Relaxed structures: BiTeCl on TeO2

In the stack, the two sheets are strained by up to about 3% to share a cell.

The stack (Bi15Cl15O64Te47), relaxed in r2SCAN+rVV10:
141
Lattice="15.274 0 0 0.8284 15.2515 0 0 0 24.3506" pbc="T T F"
O 2.443 0.891 6.999
O 10.078 0.892 7
O 4.841 2.391 6.997
O 12.479 2.393 7.003
O 6.469 4.706 7
O 14.105 4.704 7.001
O 1.229 6.203 7
O 8.867 6.206 7.004
O 2.859 8.519 6.999
O 10.495 8.517 7.004
O 5.256 10.017 7.003
O 12.894 10.016 7.002
O 6.884 12.33 7.003
O 14.519 12.332 7
O 1.644 13.829 7.001
O 9.282 13.829 7
Te 0.584 0.392 7.555
Te 8.222 0.392 7.556
Te 4.243 0.563 7.553
Te 11.879 0.563 7.553
Te 4.612 4.206 7.553
Te 12.247 4.206 7.558
Te 0.63 4.374 7.556
Te 8.269 4.376 7.555
Te 1.001 8.018 7.553
Te 8.636 8.019 7.559
Te 4.656 8.189 7.558
Te 12.293 8.188 7.559
Te 5.024 11.832 7.556
Te 12.662 11.83 7.555
Te 1.043 12.002 7.555
Te 8.682 12.002 7.558
O 7.643 2.639 8.64
O 15.278 2.632 8.646
O 2.834 3.675 8.642
O 10.471 3.668 8.645
O 4.021 6.447 8.641
O 11.665 6.45 8.649
O 6.868 7.488 8.647
O 14.499 7.488 8.641
O 8.055 10.258 8.649
O 15.678 10.26 8.634
O 3.257 11.302 8.64
O 10.89 11.291 8.641
O 4.445 14.066 8.644
O 12.078 14.077 8.634
O 7.276 15.104 8.643
O 14.912 15.108 8.638
O 1.19 0.14 9.334
O 8.83 0.14 9.336
O 4.026 1.182 9.331
O 11.659 1.185 9.334
O 5.219 3.956 9.332
O 12.854 3.955 9.338
O 0.413 4.995 9.335
O 8.051 4.998 9.336
O 1.609 7.767 9.332
O 9.246 7.768 9.341
O 4.438 8.809 9.338
O 12.074 8.811 9.339
O 5.633 11.58 9.337
O 13.271 11.576 9.336
O 0.823 12.621 9.335
O 8.464 12.623 9.338
Te 15.055 3.25 10.428
Te 7.419 3.256 10.423
Te 3.44 3.419 10.423
Te 11.073 3.421 10.428
Te 3.811 7.059 10.426
Te 11.444 7.066 10.432
Te 7.47 7.233 10.43
Te 15.107 7.229 10.421
Te 7.833 10.877 10.43
Te 15.468 10.873 10.419
Te 3.859 11.043 10.424
Te 11.495 11.042 10.423
Te 4.221 14.687 10.424
Te 11.855 14.695 10.417
Te 7.878 14.86 10.426
Te 15.514 14.856 10.422
O 6.812 1.43 10.949
O 5.615 6.708 10.948
O 1.999 10.531 10.927
O 11.266 12.863 10.945
O 14.45 1.42 10.965
O 1.582 2.925 10.984
O 9.218 2.914 10.977
O 3.208 5.236 10.977
O 10.827 5.239 10.964
O 13.247 6.738 10.979
O 7.225 9.049 10.984
O 14.883 9.045 10.975
O 9.636 10.551 10.981
O 3.625 12.856 10.984
O 6.022 14.363 10.985
O 13.655 14.363 10.959
Cl 10.919 1.528 13.927
Cl 8.019 4.592 13.931
Cl 1.009 6.617 13.933
Cl 9.272 8.635 13.939
Cl 13.375 9.677 13.945
Cl 6.372 11.698 13.927
Cl 3.481 14.761 13.949
Cl 6.792 0.498 13.988
Cl 15.044 2.568 13.977
Cl 3.908 3.559 13.955
Cl 12.163 5.597 13.974
Cl 5.121 7.653 13.973
Cl 2.256 10.69 14
Cl 10.485 12.721 13.984
Cl 14.651 13.724 13.963
Bi 0.307 0.169 15.587
Bi 4.441 1.181 15.589
Bi 8.57 2.205 15.574
Bi 12.694 3.224 15.586
Bi 1.551 4.235 15.576
Bi 5.678 5.258 15.581
Bi 9.809 6.274 15.576
Bi 13.933 7.289 15.574
Bi 2.79 8.305 15.593
Bi 6.921 9.323 15.572
Bi 11.043 10.339 15.58
Bi 15.173 11.352 15.592
Bi 4.028 12.371 15.578
Bi 8.157 13.386 15.588
Bi 12.285 14.402 15.581
Te 6.222 2.875 17.35
Te 14.476 4.909 17.35
Te 7.458 6.941 17.35
Te 13.234 0.837 17.356
Te 2.09 1.858 17.354
Te 10.343 3.887 17.354
Te 3.33 5.921 17.357
Te 11.586 7.954 17.351
Te 15.709 8.97 17.36
Te 4.573 9.992 17.352
Te 8.694 11 17.358
Te 12.821 12.023 17.355
Te 1.681 13.041 17.354
Te 5.805 14.056 17.36
Te 9.938 15.077 17.35
